Relaxed crystal structures

MnTa3N4 (P2/c), relaxed in r2SCAN:
{"group": "P2/c", "cell": {"a": 10.79, "b": 5.995, "c": 5.262, "beta": 91.78}, "sites": [["Mn", "2e", 0, 0.1363, 0.25], ["Mn", "2e", 0, 0.6359, 0.25], ["Ta", "2f", 0.5, 0.1001, 0.25], ["Ta", "2f", 0.5, 0.6533, 0.25], ["Ta", "4g", 0.247, 0.1255, 0.5974], ["Ta", "4g", 0.2486, 0.3768, 0.0948], ["N", "4g", 0.1276, 0.1256, 0.9207], ["N", "4g", 0.1311, 0.3768, 0.4169], ["N", "4g", 0.3685, 0.1274, 0.9313], ["N", "4g", 0.3826, 0.3761, 0.4188]]}

MnTa4N5 (Cmcm), relaxed in r2SCAN:
{"group": "Cmcm", "cell": {"a": 2.941, "b": 5.146, "c": 27.83}, "sites": [["Mn", "4a", 0, 0, 0], ["Ta", "8f", 0, 0.2832, 0.0948], ["Ta", "8f", 0, 0.283, 0.1982], ["N", "4c", 0, 0.6164, 0.25], ["N", "8f", 0, 0.3839, 0.6472], ["N", "8f", 0, 0.3871, 0.5473]]}

MnNb4N5 (Cmcm), relaxed in r2SCAN:
{"group": "Cmcm", "cell": {"a": 2.95, "b": 5.176, "c": 27.71}, "sites": [["Mn", "4a", 0, 0, 0], ["Nb", "8f", 0, 0.2852, 0.0946], ["Nb", "8f", 0, 0.2853, 0.1981], ["N", "4c", 0, 0.6183, 0.25], ["N", "8f", 0, 0.3821, 0.647], ["N", "8f", 0, 0.3848, 0.5466]]}

MnNb4N5 (R-3m), relaxed in r2SCAN:
{"group": "R-3m", "cell": {"a": 2.964, "c": 82.938}, "sites": [["N", "3a", 0, 0, 0], ["N", "3b", 0, 0, 0.5], ["Mn", "6c", 0, 0, 0.6814], ["N", "6c", 0, 0, 0.3631], ["N", "6c", 0, 0, 0.3969], ["N", "6c", 0, 0, 0.4314], ["N", "6c", 0, 0, 0.4659], ["Nb", "6c", 0, 0, 0.046], ["Nb", "6c", 0, 0, 0.0806], ["Nb", "6c", 0, 0, 0.1153], ["Nb", "6c", 0, 0, 0.1498]]}

MnNb4N5 (R3m), relaxed in r2SCAN:
{"group": "R3m", "cell": {"a": 2.959, "c": 83.544}, "sites": [["N", "3a", 0, 0, 0], ["Mn", "3a", 0, 0, 0.6816], ["Mn", "3a", 0, 0, 0.3195], ["N", "3a", 0, 0, 0.3633], ["N", "3a", 0, 0, 0.3968], ["N", "3a", 0, 0, 0.4311], ["N", "3a", 0, 0, 0.4654], ["N", "3a", 0, 0, 0.4998], ["N", "3a", 0, 0, 0.5342], ["N", "3a", 0, 0, 0.5686], ["N", "3a", 0, 0, 0.6028], ["N", "3a", 0, 0, 0.6365], ["Nb", "3a", 0, 0, 0.046], ["Nb", "3a", 0, 0, 0.0804], ["Nb", "3a", 0, 0, 0.1149], ["Nb", "3a", 0, 0, 0.1493], ["Nb", "3a", 0, 0, 0.1837], ["Nb", "3a", 0, 0, 0.2181], ["Nb", "3a", 0, 0, 0.2525], ["Nb", "3a", 0, 0, 0.287]]}

MnNb4N5 (Pmm2), relaxed in r2SCAN:
{"group": "Pmm2", "cell": {"a": 2.995, "b": 13.516, "c": 5.241}, "sites": [["Nb", "1a", 0, 0, 0], ["Nb", "1c", 0.5, 0, 0.5025], ["N", "2g", 0, 0.0995, 0.3292], ["N", "2h", 0.5, 0.1002, 0.831], ["Mn", "2g", 0, 0.197, 0.6529], ["Nb", "2h", 0.5, 0.1977, 0.1527], ["N", "2g", 0, 0.2957, -0.023], ["N", "2h", 0.5, 0.295, 0.473], ["Nb", "2g", 0, 0.3947, 0.3042], ["Nb", "2h", 0.5, 0.3937, 0.8026], ["N", "1b", 0, 0.5, -0.0332], ["N", "1d", 0.5, 0.5, 0.472]]}
